Relaxed surfaces of Se3Al2Ge4Ga2Te (R3m)

Miller indices refer to the conventional cell with roughly a = 3.9 Å, c = 68.0 Å. A slab's termination, or an adsorbate's site, needn't be the most stable one. Unless it was free, the lattice is the bulk crystal's, which may come from another functional.

A (0001) slab (2 Al, 2 Ga, 4 Ge, 3 Se and 1 Te atoms), relaxed in r2SCAN+rVV10 with the first 5 atoms held:
12
Lattice="3.9058 0 0 -1.9529 3.3825 0 0 0 33.7083" pbc="T T F"
Te 0 0 11.977
Se 0 2.255 15.426
Al 1.953 1.128 16.48
Ge 1.953 1.128 18.925
Ge 0 0 19.787
Se 0 0 7.131
Ga 0 2.255 8.22
Ga 0 2.255 10.648
Ge 0 0 22.223
Ge 0 2.255 23.083
Al 0 2.255 25.53
Se 1.953 1.128 26.58

A (0001) slab (4 Al, 4 Ga, 8 Ge, 6 Se and 2 Te atoms), relaxed in r2SCAN+rVV10 with the first 13 atoms held:
24
Lattice="3.9058 0 0 -1.9529 3.3825 0 0 0 56.4518" pbc="T T F"
Al 1.953 1.128 16.48
Ge 1.953 1.128 18.925
Ge 0 0 19.787
Ge 0 0 22.224
Ge 0 2.255 23.085
Al 0 2.255 25.533
Se 1.953 1.128 26.578
Se 0 2.255 29.873
Ga 1.953 1.128 30.965
Ga 1.953 1.128 33.392
Te 0 2.255 34.721
Se 1.953 1.128 38.17
Al 0 0 39.223
Se 0 0 7.133
Ga 0 2.255 8.222
Ga 0 2.255 10.65
Te 0 0 11.98
Se 0 2.255 15.429
Ge 0 0 41.669
Ge 0 2.255 42.529
Ge 0 2.255 44.965
Ge 1.953 1.128 45.826
Al 1.953 1.128 48.272
Se 0 0 49.322
